Relaxed surfaces of Mo5Si3 (I4/mcm)

Miller indices refer to the conventional cell with roughly a = 9.6 Å, c = 4.9 Å. A slab's termination, or an adsorbate's site, needn't be the most stable one. Unless it was free, the lattice is the bulk crystal's, which may come from another functional.

A (001) slab with H added as an adsorbate (1 H, 40 Mo and 24 Si atoms), relaxed in RPBE with the first 34 atoms held:
65
Lattice="9.7267 0 0 0 9.7267 0 0 0 24.4596" pbc="T T F"
Si 0 0 6.128
Mo 0 4.863 6.197
Si 1.7 3.187 7.18
Si 8.027 6.54 7.18
Si 6.52 1.673 7.298
Si 3.207 8.053 7.298
Mo 2.133 0.676 7.444
Mo 9.065 2.189 7.354
Mo 7.132 4.157 7.442
Mo 2.594 5.569 7.442
Mo 0.662 7.538 7.354
Mo 7.593 9.051 7.444
Mo 4.155 2.667 7.483
Mo 5.572 7.059 7.483
Mo 4.863 0 8.212
Si 4.863 4.863 8.347
Mo 0 4.863 8.512
Si 0 0 8.572
Mo 7.532 0.759 9.75
Si 3.266 1.598 9.697
Mo 0.77 2.199 9.741
Mo 2.662 4.109 9.749
Mo 7.065 5.618 9.749
Mo 8.957 7.528 9.741
Si 6.461 8.128 9.697
Mo 2.194 8.968 9.75
Mo 5.612 2.675 9.752
Si 8.121 3.25 9.765
Si 1.605 6.477 9.765
Mo 4.114 7.052 9.752
Mo 4.863 0 10.844
Si 4.863 4.863 10.931
Si 0 0 11.028
Mo 0 4.863 11.115
Mo 2.171 0.765 12.201
Si 6.468 1.603 12.19
Mo 8.985 2.187 12.206
Mo 4.093 2.654 12.197
Mo 7.062 4.097 12.206
Mo 2.676 5.635 12.213
Mo 5.622 7.058 12.23
Mo 0.756 7.548 12.23
Si 3.255 8.132 12.203
Mo 7.522 8.967 12.214
Si 1.602 3.272 12.253
Si 8.125 6.456 12.255
Si 4.869 4.837 13.376
Mo 4.859 9.699 13.465
Si 0.021 9.69 13.626
Mo 0.009 4.866 13.737
Mo 7.486 0.723 14.482
Mo 0.699 2.177 14.457
Mo 2.734 4.203 14.508
Mo 6.986 5.565 14.512
Mo 8.99 7.486 14.489
Si 3.189 1.708 14.645
Mo 5.564 2.674 14.559
Mo 4.246 7.007 14.61
Mo 2.3 9.007 14.624
Si 8.086 3.208 14.666
Si 1.661 6.534 14.662
Si 6.557 8.102 14.82
Si 4.865 4.82 15.83
Mo 4.553 9.509 15.809
H 2.792 9.093 16.441

A (001) slab with H added as an adsorbate (1 H, 40 Mo and 24 Si atoms), relaxed in RPBE with the first 34 atoms held:
65
Lattice="9.7267 0 0 0 9.7267 0 0 0 24.4596" pbc="T T F"
Si 0 0 6.128
Mo 0 4.863 6.197
Si 1.7 3.187 7.18
Si 8.027 6.54 7.18
Si 6.52 1.673 7.298
Si 3.207 8.053 7.298
Mo 2.133 0.676 7.444
Mo 9.065 2.189 7.354
Mo 7.132 4.157 7.442
Mo 2.594 5.569 7.442
Mo 0.662 7.538 7.354
Mo 7.593 9.051 7.444
Mo 4.155 2.667 7.483
Mo 5.572 7.059 7.483
Mo 4.863 0 8.212
Si 4.863 4.863 8.347
Mo 0 4.863 8.512
Si 0 0 8.572
Mo 7.532 0.759 9.75
Si 3.266 1.598 9.697
Mo 0.77 2.199 9.741
Mo 2.662 4.109 9.749
Mo 7.065 5.618 9.749
Mo 8.957 7.528 9.741
Si 6.461 8.128 9.697
Mo 2.194 8.968 9.75
Mo 5.612 2.675 9.752
Si 8.121 3.25 9.765
Si 1.605 6.477 9.765
Mo 4.114 7.052 9.752
Mo 4.863 0 10.844
Si 4.863 4.863 10.931
Si 0 0 11.028
Mo 0 4.863 11.115
Mo 2.193 0.763 12.203
Si 6.473 1.61 12.204
Mo 8.981 2.188 12.209
Mo 4.098 2.67 12.219
Mo 7.053 4.104 12.21
Mo 2.674 5.624 12.214
Mo 5.628 7.064 12.219
Mo 0.751 7.542 12.209
Si 3.253 8.117 12.211
Mo 7.534 8.965 12.207
Si 1.602 3.267 12.255
Si 8.127 6.462 12.257
Mo 4.867 0.01 13.434
Si 4.867 4.871 13.394
Si 0.024 0.001 13.614
Mo 9.703 4.84 13.732
Mo 7.483 0.706 14.529
Mo 0.687 2.224 14.475
Mo 2.742 4.171 14.513
Mo 7.013 5.545 14.516
Mo 8.984 7.546 14.475
Mo 2.266 8.97 14.537
Mo 5.514 2.688 14.631
Si 1.619 6.501 14.633
Mo 4.164 7.039 14.637
Si 3.146 1.658 14.742
Si 8.048 3.188 14.679
Si 6.533 8.055 14.766
Mo 4.937 0.097 15.743
Si 4.867 4.863 15.84
H 3.563 8.395 16.002

A (001) slab with H added as an adsorbate (1 H, 40 Mo and 24 Si atoms), relaxed in RPBE with the first 34 atoms held:
65
Lattice="9.7267 0 0 0 9.7267 0 0 0 24.4596" pbc="T T F"
Si 0 0 6.128
Mo 0 4.863 6.197
Si 1.7 3.187 7.18
Si 8.027 6.54 7.18
Si 6.52 1.673 7.298
Si 3.207 8.053 7.298
Mo 2.133 0.676 7.444
Mo 9.065 2.189 7.354
Mo 7.132 4.157 7.442
Mo 2.594 5.569 7.442
Mo 0.662 7.538 7.354
Mo 7.593 9.051 7.444
Mo 4.155 2.667 7.483
Mo 5.572 7.059 7.483
Mo 4.863 0 8.212
Si 4.863 4.863 8.347
Mo 0 4.863 8.512
Si 0 0 8.572
Mo 7.532 0.759 9.75
Si 3.266 1.598 9.697
Mo 0.77 2.199 9.741
Mo 2.662 4.109 9.749
Mo 7.065 5.618 9.749
Mo 8.957 7.528 9.741
Si 6.461 8.128 9.697
Mo 2.194 8.968 9.75
Mo 5.612 2.675 9.752
Si 8.121 3.25 9.765
Si 1.605 6.477 9.765
Mo 4.114 7.052 9.752
Mo 4.863 0 10.844
Si 4.863 4.863 10.931
Si 0 0 11.028
Mo 0 4.863 11.115
Mo 2.207 0.758 12.215
Si 6.464 1.615 12.195
Mo 8.971 2.189 12.199
Mo 4.085 2.652 12.218
Mo 7.056 4.106 12.205
Mo 2.664 5.622 12.208
Mo 5.633 7.062 12.211
Mo 0.757 7.543 12.206
Si 3.258 8.118 12.197
Mo 7.522 8.964 12.202
Si 1.587 3.265 12.269
Si 8.131 6.462 12.273
Si 4.863 4.843 13.385
Mo 4.889 9.697 13.461
Si 0.018 9.714 13.61
Mo 0 4.878 13.754
Mo 7.493 0.696 14.472
Mo 0.706 2.182 14.474
Mo 2.718 4.197 14.511
Mo 6.97 5.563 14.52
Mo 9.012 7.541 14.493
Mo 2.295 9.034 14.543
Mo 5.528 2.662 14.602
Si 8.067 3.199 14.639
Mo 4.188 7.017 14.56
Si 1.649 6.553 14.665
Si 3.17 1.691 14.76
Si 6.557 8.065 14.962
Si 4.861 4.849 15.83
Mo 4.833 9.695 15.817
H 5.946 8.436 16.576

A (001) slab (40 Mo and 24 Si atoms), relaxed in RPBE with the first 34 atoms held:
64
Lattice="9.7267 0 0 0 9.7267 0 0 0 24.4596" pbc="T T F"
Si 0 0 6.128
Mo 0 4.863 6.197
Si 1.7 3.187 7.18
Si 8.027 6.54 7.18
Si 6.52 1.673 7.298
Si 3.207 8.053 7.298
Mo 2.133 0.676 7.444
Mo 9.065 2.189 7.354
Mo 7.132 4.157 7.442
Mo 2.594 5.569 7.442
Mo 0.662 7.538 7.354
Mo 7.593 9.051 7.444
Mo 4.155 2.667 7.483
Mo 5.572 7.059 7.483
Mo 4.863 0 8.212
Si 4.863 4.863 8.347
Mo 0 4.863 8.512
Si 0 0 8.572
Mo 7.532 0.759 9.75
Si 3.266 1.598 9.697
Mo 0.77 2.199 9.741
Mo 2.662 4.109 9.749
Mo 7.065 5.618 9.749
Mo 8.957 7.528 9.741
Si 6.461 8.128 9.697
Mo 2.194 8.968 9.75
Mo 5.612 2.675 9.752
Si 8.121 3.25 9.765
Si 1.605 6.477 9.765
Mo 4.114 7.052 9.752
Mo 4.863 0 10.844
Si 4.863 4.863 10.931
Si 0 0 11.028
Mo 0 4.863 11.115
Mo 2.2 0.756 12.21
Si 6.469 1.613 12.193
Mo 8.977 2.187 12.206
Mo 4.092 2.661 12.219
Mo 7.058 4.105 12.21
Mo 2.67 5.624 12.208
Mo 5.633 7.061 12.22
Mo 0.752 7.538 12.206
Si 3.26 8.115 12.197
Mo 7.523 8.968 12.209
Si 1.596 3.265 12.264
Si 8.131 6.46 12.264
Si 4.86 4.861 13.388
Mo 4.864 9.724 13.447
Si 9.722 9.723 13.61
Mo 0.006 4.868 13.744
Mo 7.459 0.71 14.511
Mo 0.716 2.186 14.478
Mo 2.725 4.189 14.516
Mo 6.992 5.54 14.514
Mo 9.025 7.524 14.477
Mo 2.267 9.029 14.523
Mo 5.533 2.676 14.602
Mo 4.213 7.053 14.616
Si 8.079 3.193 14.655
Si 1.665 6.542 14.66
Si 3.173 1.681 14.779
Si 6.573 8.053 14.78
Si 4.862 4.858 15.832
Mo 4.827 9.685 15.762

A (001) slab with Cl added as an adsorbate (1 Cl, 40 Mo and 24 Si atoms), relaxed in RPBE with the first 34 atoms held:
65
Lattice="9.7267 0 0 0 9.7267 0 0 0 24.4596" pbc="T T F"
Si 0 0 6.128
Mo 0 4.863 6.197
Si 1.7 3.187 7.18
Si 8.027 6.54 7.18
Si 6.52 1.673 7.298
Si 3.207 8.053 7.298
Mo 2.133 0.676 7.444
Mo 9.065 2.189 7.354
Mo 7.132 4.157 7.442
Mo 2.594 5.569 7.442
Mo 0.662 7.538 7.354
Mo 7.593 9.051 7.444
Mo 4.155 2.667 7.483
Mo 5.572 7.059 7.483
Mo 4.863 0 8.212
Si 4.863 4.863 8.347
Mo 0 4.863 8.512
Si 0 0 8.572
Mo 7.532 0.759 9.75
Si 3.266 1.598 9.697
Mo 0.77 2.199 9.741
Mo 2.662 4.109 9.749
Mo 7.065 5.618 9.749
Mo 8.957 7.528 9.741
Si 6.461 8.128 9.697
Mo 2.194 8.968 9.75
Mo 5.612 2.675 9.752
Si 8.121 3.25 9.765
Si 1.605 6.477 9.765
Mo 4.114 7.052 9.752
Mo 4.863 0 10.844
Si 4.863 4.863 10.931
Si 0 0 11.028
Mo 0 4.863 11.115
Mo 2.172 0.746 12.214
Si 6.467 1.607 12.187
Mo 8.982 2.186 12.209
Mo 4.09 2.66 12.193
Mo 7.061 4.101 12.208
Mo 2.676 5.63 12.211
Mo 5.629 7.06 12.222
Mo 0.761 7.552 12.233
Si 3.254 8.123 12.208
Mo 7.524 8.967 12.212
Si 1.601 3.266 12.251
Si 8.13 6.458 12.259
Si 4.868 4.843 13.375
Mo 4.861 9.692 13.444
Si 0.003 9.693 13.63
Mo 0.015 4.868 13.739
Mo 7.466 0.734 14.49
Mo 0.7 2.179 14.455
Mo 2.736 4.201 14.511
Mo 6.98 5.579 14.514
Mo 8.99 7.485 14.491
Si 3.203 1.704 14.597
Mo 5.566 2.675 14.563
Si 1.673 6.541 14.638
Mo 4.254 7.034 14.592
Mo 2.274 9.034 14.631
Si 8.086 3.218 14.665
Si 6.559 8.116 14.819
Si 4.864 4.832 15.824
Mo 4.615 9.551 15.837
Cl 2.585 9.224 17.193

A (001) slab with Cl added as an adsorbate (1 Cl, 40 Mo and 24 Si atoms), relaxed in RPBE with the first 34 atoms held:
65
Lattice="9.7267 0 0 0 9.7267 0 0 0 24.4596" pbc="T T F"
Si 0 0 6.128
Mo 0 4.863 6.197
Si 1.7 3.187 7.18
Si 8.027 6.54 7.18
Si 6.52 1.673 7.298
Si 3.207 8.053 7.298
Mo 2.133 0.676 7.444
Mo 9.065 2.189 7.354
Mo 7.132 4.157 7.442
Mo 2.594 5.569 7.442
Mo 0.662 7.538 7.354
Mo 7.593 9.051 7.444
Mo 4.155 2.667 7.483
Mo 5.572 7.059 7.483
Mo 4.863 0 8.212
Si 4.863 4.863 8.347
Mo 0 4.863 8.512
Si 0 0 8.572
Mo 7.532 0.759 9.75
Si 3.266 1.598 9.697
Mo 0.77 2.199 9.741
Mo 2.662 4.109 9.749
Mo 7.065 5.618 9.749
Mo 8.957 7.528 9.741
Si 6.461 8.128 9.697
Mo 2.194 8.968 9.75
Mo 5.612 2.675 9.752
Si 8.121 3.25 9.765
Si 1.605 6.477 9.765
Mo 4.114 7.052 9.752
Mo 4.863 0 10.844
Si 4.863 4.863 10.931
Si 0 0 11.028
Mo 0 4.863 11.115
Mo 2.188 0.768 12.196
Si 6.475 1.609 12.213
Mo 8.979 2.19 12.208
Mo 4.105 2.679 12.222
Si 1.607 3.27 12.249
Mo 7.049 4.105 12.21
Mo 2.679 5.633 12.219
Mo 5.628 7.061 12.212
Mo 0.762 7.551 12.215
Si 3.257 8.119 12.231
Mo 7.545 8.973 12.211
Si 8.128 6.467 12.254
Mo 4.874 0.016 13.437
Si 4.867 4.884 13.399
Si 0.046 9.722 13.616
Mo 9.688 4.828 13.725
Mo 7.501 0.688 14.541
Mo 0.661 2.232 14.462
Mo 2.748 4.175 14.517
Mo 7.008 5.545 14.524
Mo 8.975 7.554 14.475
Mo 5.498 2.671 14.639
Si 1.593 6.483 14.611
Mo 4.141 7.032 14.635
Mo 2.264 8.946 14.556
Si 3.124 1.658 14.658
Si 8.028 3.183 14.678
Si 6.523 8.055 14.704
Mo 5.037 0.23 15.76
Si 4.87 4.849 15.842
Cl 3.376 8.383 16.908

A (001) slab with Cl added as an adsorbate (1 Cl, 40 Mo and 24 Si atoms), relaxed in RPBE with the first 34 atoms held:
65
Lattice="9.7267 0 0 0 9.7267 0 0 0 24.4596" pbc="T T F"
Si 0 0 6.128
Mo 0 4.863 6.197
Si 1.7 3.187 7.18
Si 8.027 6.54 7.18
Si 6.52 1.673 7.298
Si 3.207 8.053 7.298
Mo 2.133 0.676 7.444
Mo 9.065 2.189 7.354
Mo 7.132 4.157 7.442
Mo 2.594 5.569 7.442
Mo 0.662 7.538 7.354
Mo 7.593 9.051 7.444
Mo 4.155 2.667 7.483
Mo 5.572 7.059 7.483
Mo 4.863 0 8.212
Si 4.863 4.863 8.347
Mo 0 4.863 8.512
Si 0 0 8.572
Mo 7.532 0.759 9.75
Si 3.266 1.598 9.697
Mo 0.77 2.199 9.741
Mo 2.662 4.109 9.749
Mo 7.065 5.618 9.749
Mo 8.957 7.528 9.741
Si 6.461 8.128 9.697
Mo 2.194 8.968 9.75
Mo 5.612 2.675 9.752
Si 8.121 3.25 9.765
Si 1.605 6.477 9.765
Mo 4.114 7.052 9.752
Mo 4.863 0 10.844
Si 4.863 4.863 10.931
Si 0 0 11.028
Mo 0 4.863 11.115
Mo 2.198 0.752 12.209
Si 6.475 1.62 12.176
Mo 8.979 2.184 12.21
Mo 4.089 2.657 12.211
Mo 7.057 4.11 12.212
Mo 2.669 5.618 12.212
Mo 5.634 7.065 12.213
Mo 0.749 7.542 12.211
Si 3.252 8.107 12.178
Mo 7.524 8.97 12.208
Si 1.595 3.265 12.264
Si 8.131 6.46 12.263
Si 4.862 4.861 13.382
Mo 4.86 9.723 13.394
Si 9.723 9.723 13.625
Mo 0.004 4.866 13.746
Mo 7.445 0.703 14.505
Mo 0.723 2.196 14.474
Mo 2.735 4.176 14.522
Mo 6.986 5.557 14.521
Mo 9.011 7.519 14.474
Mo 2.281 9.037 14.518
Mo 5.528 2.666 14.574
Si 8.074 3.195 14.643
Si 1.663 6.541 14.642
Mo 4.213 7.06 14.586
Si 3.2 1.655 14.738
Si 6.538 8.082 14.74
Si 4.862 4.861 15.822
Mo 4.815 9.678 15.876
Cl 4.793 9.513 18.179
